Relaxed surfaces of Ba2HfTi4N2O7 (I4/mmm)

Miller indices refer to the conventional cell with roughly a = 4.2 Å, c = 46.2 Å. A slab's termination, or an adsorbate's site, needn't be the most stable one. Unless it was free, the lattice is the bulk crystal's, which may come from another functional.

A (001) slab (4 Ba, 2 Hf, 4 N, 14 O and 8 Ti atoms), relaxed in r2SCAN:
32
Lattice="4.1589 0 0 0 4.1589 0 0 0 36.5149" pbc="T T F"
O 0 0 7.928
Ba 2.079 2.079 8.048
Hf 0 0 9.961
O 2.079 0 9.991
O 0 2.079 9.991
O 0 0 12.104
Ba 2.079 2.079 12.157
Ti 0 0 14.038
O 2.079 0 14.085
O 0 2.079 14.085
N 0 0 16.125
Ti 2.079 0 16.103
Ti 0 2.079 16.103
O 2.079 2.079 16.138
Ti 0 0 18.257
N 2.079 0 18.257
N 0 2.079 18.257
Ti 2.079 2.079 18.257
N 0 0 20.39
Ti 2.079 0 20.412
Ti 0 2.079 20.412
O 2.079 2.079 20.377
O 2.079 0 22.43
O 0 2.079 22.43
Ti 0 0 22.476
O 0 0 24.411
Ba 2.079 2.079 24.358
O 2.079 0 26.524
O 0 2.079 26.524
Hf 0 0 26.553
Ba 2.079 2.079 28.467
O 0 0 28.587

A (001) slab with Ba4Hf2O8 beyond the crystal's formula (8 Ba, 4 Hf, 4 N, 22 O and 8 Ti atoms), relaxed in r2SCAN:
46
Lattice="4.1589 0 0 0 4.1589 0 0 0 50.0473" pbc="T T F"
O 2.079 2.079 7.959
Ba 0 0 8.052
O 2.079 0 10.021
O 0 2.079 10.021
Hf 2.079 2.079 10.019
Ba 0 0 12.037
O 2.079 2.079 12.147
O 0 0 14.675
Ba 2.079 2.079 14.807
Hf 0 0 16.751
O 2.079 0 16.778
O 0 2.079 16.778
O 0 0 18.871
Ba 2.079 2.079 18.915
Ti 0 0 20.807
O 2.079 0 20.851
O 0 2.079 20.851
N 0 0 22.893
Ti 2.079 0 22.866
Ti 0 2.079 22.866
O 2.079 2.079 22.904
Ti 0 0 25.024
N 2.079 0 25.024
N 0 2.079 25.024
Ti 2.079 2.079 25.024
O 2.079 2.079 27.143
N 0 0 27.154
Ti 2.079 0 27.181
Ti 0 2.079 27.181
Ti 0 0 29.24
O 2.079 0 29.196
O 0 2.079 29.196
Ba 2.079 2.079 31.133
O 0 0 31.176
Hf 0 0 33.297
O 2.079 0 33.269
O 0 2.079 33.269
Ba 2.079 2.079 35.24
O 0 0 35.372
O 2.079 2.079 37.9
Ba 0 0 38.011
O 2.079 0 40.026
O 0 2.079 40.026
Hf 2.079 2.079 40.028
Ba 0 0 41.995
O 2.079 2.079 42.088

A (001) slab with Ba4Hf2Ti2O12 beyond the crystal's formula (8 Ba, 4 Hf, 4 N, 26 O and 10 Ti atoms), relaxed in r2SCAN:
52
Lattice="4.1589 0 0 0 4.1589 0 0 0 53.9311" pbc="T T F"
O 1.922 0.036 7.943
O 4.116 2.23 7.943
Ti 0.137 4.015 8.046
Ba 2.118 2.034 9.766
O 4.131 0.021 9.876
O 0 2.071 11.992
Hf 0.007 4.146 12.029
O 2.081 4.151 11.992
Ba 2.084 2.069 13.94
O 0.001 4.152 14.084
O 2.083 2.073 16.615
Ba 0.003 4.153 16.751
O 0.003 2.074 18.717
Hf 2.082 2.074 18.689
O 2.082 4.153 18.717
O 2.082 2.076 20.812
Ba 0.002 4.155 20.857
Ti 2.082 2.077 22.749
O 0.002 2.078 22.793
O 2.082 4.157 22.793
Ti 0.002 2.079 24.809
N 2.081 2.078 24.835
O 0.002 4.158 24.846
Ti 2.082 4.158 24.809
Ti 0.002 0 26.966
N 2.081 0 26.966
N 0.002 2.079 26.966
Ti 2.081 2.079 26.966
O 0.002 0.001 29.085
Ti 2.082 0.001 29.122
Ti 0.002 2.08 29.122
N 2.081 2.081 29.096
O 2.082 0.002 31.138
O 0.002 2.081 31.138
Ti 2.082 2.082 31.182
Ba 0.002 0.004 33.074
O 2.082 2.083 33.119
O 2.082 0.005 35.214
O 0.003 2.085 35.214
Hf 2.082 2.085 35.242
Ba 0.003 0.006 37.18
O 2.083 2.086 37.316
O 0.001 0.007 39.847
Ba 2.084 2.09 39.992
Hf 0.007 0.013 41.902
O 2.081 0.008 41.939
O 0 2.088 41.939
O 4.131 4.138 44.055
Ba 2.118 2.125 44.165
Ti 0.137 0.144 45.885
O 4.116 1.929 45.988
O 1.922 4.123 45.989
